Relaxed point defects in Bi2O2Se (I4/mmm)

Each is one defect in a periodic cell, named by the atoms that it adds and removes. Nearby atoms may have rearranged, and its site needn't be the most stable one. Unless it was free, the lattice is the bulk crystal's, which may come from another functional.

V in place of one Bi atom (Bi23O24Se12V, charge +3, atomic moments summing to 0.9 μB), loosely relaxed in HSE06:
60
Lattice="7.7855 -7.7855 0 9.7318 1.9464 -6.1434 9.7318 1.9464 6.1434" pbc="T T T"
Se 13.673 -1.915 -6.085
Bi 15.383 -3.707 -4.475
Bi 11.549 -0.112 -4.324
O 15.83 -5.829 -3.538
O 13.642 -3.878 -3.104
O 15.552 -1.913 -3.078
O 13.572 0.012 -3.051
O 11.437 1.947 -3.112
O 9.726 -3.89 -3.001
O 17.498 -3.898 -3.037
O 21.347 -3.945 -3.028
O 19.459 -1.969 -3.039
O 11.622 -1.94 -3.049
O 5.886 -0.016 -3.016
O 9.679 0.01 -3.041
O 17.508 0.02 -3.047
O 15.533 1.948 -3.019
V 17.346 -5.855 -2.741
Bi 13.372 -5.899 -1.781
Bi 5.785 -2.141 -1.797
Bi 9.75 -2.044 -1.804
Bi 13.518 -2.023 -1.849
Bi 17.482 -1.979 -1.829
Bi 21.454 -2.017 -1.761
Bi 13.562 1.896 -1.781
Bi 17.53 1.961 -1.839
Bi 9.689 -5.914 -1.681
Se 16.224 -6.097 -0.584
Se 11.72 -3.856 -0.073
Se 4.078 0.092 -0.07
Se 15.621 -3.877 -0.037
Se 23.299 -3.926 -0.019
Se 7.817 -3.805 0.056
Se 15.549 -0.068 0.061
Se 19.505 -0.003 0.111
Se 19.477 -3.914 0.221
Se 11.755 -0.055 0.218
Bi 17.379 1.693 1.729
Bi 9.635 -5.809 1.845
Bi 21.284 -2.07 1.762
Bi 13.516 -1.881 1.835
Bi 13.657 1.886 1.847
Bi 13.528 -5.839 1.937
Bi 5.746 -1.967 1.902
Bi 9.782 -2.02 1.929
Bi 17.555 -2.013 1.889
Bi 10.025 1.936 1.854
O 15.57 -5.896 3.046
O 13.58 -3.967 3.126
O 17.568 -3.921 3.128
O 21.364 -3.905 3.055
O 15.58 -2.043 3.13
O 13.659 -0.072 3.115
O 17.51 -0.057 3.096
O 9.776 -0.046 3.117
O 11.679 -2.015 3.16
O 11.801 1.895 3.224
Bi 15.596 -4.021 4.288
Bi 11.63 -0.021 4.42
Se 9.887 1.954 6.039

V in place of one Bi atom (Bi23O24Se12V, charge +2), loosely relaxed in HSE06:
60
Lattice="7.7855 -7.7855 0 9.7318 1.9464 -6.1434 9.7318 1.9464 6.1434" pbc="T T T"
Se 13.697 -1.854 -6.02
Bi 15.331 -3.845 -4.455
Bi 11.715 -0.232 -4.447
Bi 19.354 -4.011 -4.16
O 15.758 -5.815 -3.251
O 9.735 0.175 -3.237
O 13.644 -3.899 -3.074
O 7.77 -1.919 -3.073
O 11.669 -1.918 -3.099
O 15.614 -1.929 -3.063
O 13.638 0.049 -3.058
O 11.667 -5.833 -3.045
O 9.713 -3.883 -3.017
O 21.362 -3.928 -3.023
O 19.435 -2.01 -3.048
O 5.857 0.001 -3.031
O 17.551 0.026 -3.035
O 17.521 -4.092 -2.865
O 11.467 1.926 -2.9
V 9.488 1.7 -2.498
Bi 17.555 1.959 -1.913
Bi 13.479 -5.937 -1.764
Bi 13.525 -2.089 -1.782
Bi 5.801 -2.028 -1.807
Bi 21.401 -2 -1.807
Bi 9.686 -5.919 -1.719
Bi 17.388 -2.18 -1.734
Bi 9.681 -2.1 -1.746
Bi 13.391 1.776 -1.725
Se 8.434 0.706 -0.6
Se 11.733 -3.767 -0.142
Se 7.888 -3.705 -0.073
Se 4.037 0.15 -0.074
Se 23.437 -3.738 0.099
Se 15.541 -3.636 0.093
Se 11.909 0.056 0.107
Se 15.629 0.117 0.109
Se 19.553 0.111 0.112
Se 19.488 -3.833 0.158
Bi 17.315 1.734 1.646
Bi 17.646 -5.753 1.694
Bi 21.285 -2.068 1.807
Bi 13.644 -1.969 1.832
Bi 17.488 -1.978 1.849
Bi 13.605 1.883 1.847
Bi 13.523 -5.857 1.925
Bi 9.721 -2.071 1.928
Bi 5.816 -1.978 1.934
O 15.584 -5.826 3.019
O 9.751 0.021 2.978
O 13.57 -3.92 3.101
O 17.535 -3.875 3.066
O 15.569 -1.951 3.131
O 5.908 0.028 3.055
O 13.63 -0.003 3.112
O 11.7 1.95 3.111
O 11.623 -1.99 3.158
Bi 15.627 -4.019 4.293
Bi 11.592 0.005 4.279
Se 17.598 -5.705 6.006

V in place of one Bi atom (Bi23O24Se12V, charge +1, atomic moments summing to 0.9 μB), relaxed in HSE06:
60
Lattice="7.7855 -7.7855 0 9.7318 1.9464 -6.1434 9.7318 1.9464 6.1434" pbc="T T T"
Se 13.666 -1.82 -6.038
Bi 15.367 -3.962 -4.424
Bi 11.742 -0.168 -4.428
O 9.732 0.257 -3.202
O 11.655 -5.819 -3.062
O 15.535 -5.776 -3.117
O 13.6 -3.885 -3.069
O 15.604 -1.967 -3.054
O 19.448 -2.027 -3.07
O 7.771 -1.91 -3.075
O 11.672 -1.893 -3.091
O 9.722 -3.87 -3.003
O 21.419 -3.915 -3.036
O 5.822 0.002 -3.028
O 13.67 0.017 -3.024
O 17.553 -0.017 -3.016
O 17.515 -4.137 -2.922
O 11.608 1.926 -2.932
V 9.486 1.769 -2.452
Bi 17.557 1.933 -1.925
Bi 9.72 -5.898 -1.769
Bi 13.624 -5.914 -1.806
Bi 17.421 -2.175 -1.773
Bi 13.535 -2.057 -1.805
Bi 5.789 -2.016 -1.799
Bi 21.409 -2.011 -1.819
Bi 9.654 -2.052 -1.725
Bi 13.445 1.813 -1.729
Se 8.286 0.564 -0.504
Se 7.824 -7.629 -0.067
Se 7.871 -3.674 -0.079
Se 11.69 -3.711 -0.05
Se 3.973 0.105 0.029
Se 19.502 -3.826 0.106
Se 23.419 -3.757 0.093
Se 15.564 -3.672 0.082
Se 11.862 0.102 0.097
Se 15.658 0.09 0.103
Se 19.516 0.134 0.119
Bi 17.579 -5.818 1.647
Bi 17.312 1.756 1.661
Bi 13.621 -1.972 1.819
Bi 17.49 -1.97 1.844
Bi 21.296 -2.028 1.816
Bi 9.697 -6.012 1.918
Bi 13.56 -5.866 1.878
Bi 9.731 -2.092 1.896
Bi 5.82 -2.018 1.916
Bi 13.579 1.917 1.859
O 15.594 -5.815 3.023
O 5.937 0.019 3.016
O 9.74 0.026 2.972
O 13.59 -3.904 3.083
O 17.539 -3.866 3.068
O 11.633 -1.98 3.145
O 15.573 -1.933 3.124
O 13.609 -0.004 3.109
O 11.7 1.955 3.113
Bi 15.641 -3.991 4.277
Bi 11.607 -0.001 4.277

V in place of one Bi atom (Bi23O24Se12V, atomic moments summing to 1.8 μB), relaxed in HSE06:
60
Lattice="7.7855 -7.7855 0 9.7318 1.9464 -6.1434 9.7318 1.9464 6.1434" pbc="T T T"
Se 13.628 -1.942 -6.102
Bi 15.542 -3.878 -4.331
Bi 11.675 -0.013 -4.33
O 11.679 -5.836 -3.062
O 15.686 -5.831 -3.059
O 13.633 -3.919 -3.057
O 15.579 -1.968 -3.085
O 19.448 -1.97 -3.08
O 7.802 -1.917 -3.079
O 11.658 -1.923 -3.087
O 13.608 0.01 -3.055
O 11.561 1.947 -3.065
O 15.568 1.946 -3.07
O 17.518 -3.998 -3.044
O 9.722 -3.884 -3.024
O 21.386 -3.918 -3.045
O 5.859 0.021 -3.045
O 17.519 -0.017 -3.033
O 9.726 0.114 -3.038
V 17.519 -5.835 -2.301
Bi 9.716 -5.864 -1.822
Bi 13.654 -5.831 -1.784
Bi 5.833 -1.956 -1.822
Bi 13.623 -1.955 -1.816
Bi 17.498 -1.991 -1.797
Bi 21.422 -1.957 -1.825
Bi 9.745 -1.915 -1.788
Bi 13.606 1.908 -1.787
Bi 17.539 1.951 -1.825
Se 15.553 -0.011 -0.055
Se 7.792 -3.862 0.018
Se 11.699 -3.874 -0.041
Se 15.617 -3.922 -0.015
Se 23.355 -3.893 0.002
Se 3.909 0.009 0.011
Se 7.811 0.012 0.031
Se 11.662 0.039 -0.014
Se 19.468 -0.002 0.019
Se 19.453 -3.895 0.051
Bi 17.507 -5.834 1.687
Bi 13.615 -5.862 1.837
Bi 9.723 -5.842 1.839
Bi 21.371 -1.959 1.827
Bi 5.852 -1.928 1.818
Bi 9.703 -1.949 1.839
Bi 13.614 -1.943 1.821
Bi 17.529 -1.943 1.842
Bi 13.608 1.976 1.84
Bi 17.511 1.957 1.837
O 17.519 -3.889 3.039
O 9.732 -0.001 3.036
O 15.561 -5.843 3.072
O 13.615 -3.894 3.054
O 11.672 -1.958 3.098
O 15.573 -1.944 3.095
O 13.63 0.003 3.057
O 11.684 1.944 3.08
Bi 15.596 -3.93 4.301
Bi 11.655 0.012 4.302
Se 17.518 -5.833 6.092

V in place of one Bi atom (Bi23O24Se12V, charge -1, atomic moments summing to 2.6 μB), relaxed in HSE06:
60
Lattice="7.7855 -7.7855 0 9.7318 1.9464 -6.1434 9.7318 1.9464 6.1434" pbc="T T T"
Bi 15.565 -3.851 -4.326
Bi 11.658 -0.019 -4.317
O 11.692 -5.834 -3.064
O 15.626 -5.83 -3.117
O 17.515 -3.849 -3.055
O 7.784 -1.944 -3.065
O 11.678 -1.946 -3.068
O 15.557 -1.941 -3.065
O 19.47 -1.943 -3.065
O 15.552 1.946 -3.07
O 11.617 1.951 -3.12
O 9.726 -3.888 -3.036
O 13.638 -3.905 -3.047
O 21.389 -3.904 -3.042
O 5.859 0.007 -3.042
O 9.727 -0.028 -3.035
O 13.597 0.001 -3.041
O 17.516 -0.012 -3.046
V 17.515 -5.823 -2.366
Bi 9.727 -5.866 -1.834
Bi 13.68 -5.831 -1.813
Bi 5.82 -1.973 -1.806
Bi 17.517 -1.996 -1.808
Bi 9.731 -1.894 -1.802
Bi 13.625 -1.949 -1.811
Bi 21.44 -1.939 -1.806
Bi 13.585 1.923 -1.812
Bi 17.532 1.962 -1.833
Se 7.764 -3.892 0.019
Se 11.71 -3.918 0.003
Se 23.357 -3.903 -0.028
Se 3.895 -0.003 -0.009
Se 15.546 0.012 -0.004
Se 19.479 0.009 0.017
Se 15.583 -3.91 0.05
Se 19.482 -3.876 0.087
Se 7.778 -0.033 0.083
Se 11.703 -0.012 0.068
Bi 17.503 -5.83 1.67
Bi 9.72 -5.82 1.842
Bi 13.602 -5.834 1.821
Bi 21.37 -1.965 1.828
Bi 5.859 -1.908 1.814
Bi 9.717 -1.939 1.836
Bi 13.608 -1.934 1.797
Bi 17.517 -1.948 1.839
Bi 17.517 1.944 1.843
Bi 13.619 1.956 1.828
O 17.519 -3.893 3.032
O 9.733 -0.001 3.034
O 15.565 -5.846 3.063
O 13.614 -3.9 3.056
O 11.679 -1.953 3.102
O 15.573 -1.95 3.097
O 13.632 0.006 3.057
O 11.684 1.946 3.074
Bi 15.59 -3.927 4.302
Bi 11.66 0.015 4.307
Se 13.625 -1.952 6.131
Se 9.73 1.943 6.103
